Relaxed structures: P63mc PbI2(0001) [4H polytype] on Fd-3m Ge(111)

3 cells of PbI2(0001) on 4 of Ge(111), with [01-10] along [10-1]; the film is strained by +1.1% and +1.1% in the plane and −1.2% along its normal. The learned potential PET-MAD placed the film on the substrate, for up to three pairs of terminations. DFT then relaxed up to 6 Å on each side of the interface, with the rest of the substrate held and the rest of the film rigid, and the same atoms of each slab alone.

The interface (56 Ge, 4 H, 24 I and 12 Pb atoms), relaxed in r2SCAN+rVV10:
96
Lattice="8.0016 0 0 -4.0008 6.9296 0 0 0 64" pbc="T T F"
H 2.011 1.156 7.13
H 6.012 1.156 7.13
H 0.01 4.621 7.13
H 4.011 4.621 7.13
Ge 2.009 1.157 8.672
Ge 6.01 1.157 8.672
Ge 0.009 4.622 8.672
Ge 4.01 4.622 8.672
Ge 0.008 2.312 9.451
Ge 4.009 2.312 9.451
Ge -1.992 5.776 9.451
Ge 2.008 5.776 9.451
Ge 0.007 2.311 11.896
Ge 4.008 2.311 11.896
Ge -1.993 5.775 11.896
Ge 2.008 5.775 11.896
Ge 0.007 0.001 12.718
Ge 4.008 0.001 12.718
Ge -1.993 3.465 12.718
Ge 2.007 3.465 12.718
Ge 0 0 15.167
Ge 4.001 0 15.167
Ge -2 3.465 15.167
Ge 2 3.465 15.167
Ge 2 1.155 15.984
Ge 6.001 1.155 15.984
Ge 0 4.62 15.984
Ge 4.001 4.62 15.984
Ge 2 1.155 18.434
Ge 6.001 1.155 18.434
Ge 0 4.62 18.434
Ge 4.001 4.62 18.434
Ge 0 2.31 19.251
Ge 4.001 2.31 19.251
Ge -2 5.775 19.251
Ge 2 5.775 19.251
Ge 0 2.31 21.701
Ge 4.001 2.31 21.701
Ge -2 5.775 21.701
Ge 2 5.775 21.701
Ge 0 0 22.517
Ge 4.001 0 22.517
Ge -2 3.465 22.517
Ge 2 3.465 22.517
Ge 0.003 0.029 24.983
Ge 3.988 0.015 24.974
Ge -1.995 3.49 24.978
Ge 2.006 3.459 24.97
Ge 2.005 1.173 25.85
Ge 5.981 1.175 25.791
Ge 0.023 4.642 25.784
Ge 3.984 4.643 25.788
Ge -0.185 4.465 28.248
Ge 1.767 1 28.333
Ge 6.097 1.109 28.296
Ge 4.097 4.57 28.293
Ge 1.913 5.621 28.56
Ge 3.896 2.148 28.679
Ge -1.993 5.694 29.406
Ge -0.045 2.294 29.451
I 4.043 2.429 31.884
I 0.338 4.798 32.189
I -3.938 6.851 32.198
Pb -1.178 2.392 33.798
Pb 2.813 0.078 33.919
Pb 2.829 4.692 34.111
I 5.484 0.182 35.775
I 1.327 2.287 35.786
I -2.347 4.709 35.803
I 0.169 0.079 39.087
I 4.169 2.389 39.087
I 0.169 4.699 39.087
Pb 5.499 0.082 40.939
Pb 1.499 2.392 40.939
Pb -2.502 4.701 40.939
I 2.834 0.08 42.791
I -1.167 2.389 42.791
I 2.834 4.699 42.791
I 0.162 0.083 46.064
I 4.162 2.393 46.064
I 0.162 4.703 46.064
Pb 2.83 0.083 47.918
Pb -1.171 2.393 47.918
Pb 2.83 4.702 47.918
I 5.494 0.083 49.771
I 1.494 2.393 49.771
I -2.507 4.702 49.771
I 0.168 0.083 53.086
I 4.169 2.393 53.086
I 0.168 4.703 53.086
Pb 5.502 0.085 54.934
Pb 1.501 2.395 54.934
Pb -2.5 4.705 54.934
I 2.834 0.082 56.791
I -1.167 2.392 56.791
I 2.834 4.702 56.791

The strained slab of P63mc PbI2(0001) [4H polytype] alone (24 I and 12 Pb atoms), relaxed in r2SCAN+rVV10:
36
Lattice="8.0016 0 0 -4.0008 6.9296 0 0 0 38.4" pbc="T T F"
I 0.196 0.078 6.851
I 4.196 2.387 6.851
I 0.196 4.699 6.851
Pb 2.863 0.083 8.709
Pb -1.135 2.391 8.71
Pb 2.866 4.701 8.709
I 5.534 0.077 10.553
I 1.534 2.389 10.557
I -2.467 4.702 10.558
I 0.201 0.08 13.844
I 4.202 2.39 13.844
I 0.201 4.7 13.844
Pb 5.532 0.082 15.696
Pb 1.531 2.392 15.696
Pb -2.469 4.702 15.696
I 2.867 0.08 17.549
I -1.134 2.39 17.549
I 2.867 4.7 17.549
I 0.195 0.084 20.821
I 4.195 2.394 20.821
I 0.194 4.704 20.821
Pb 2.863 0.083 22.676
Pb -1.138 2.393 22.676
Pb 2.863 4.703 22.676
I 5.527 0.083 24.528
I 1.527 2.393 24.528
I -2.474 4.703 24.528
I 0.201 0.084 27.843
I 4.202 2.393 27.843
I 0.201 4.703 27.843
Pb 5.535 0.086 29.691
Pb 1.534 2.396 29.691
Pb -2.467 4.706 29.691
I 2.866 0.082 31.549
I -1.134 2.392 31.549
I 2.867 4.702 31.549
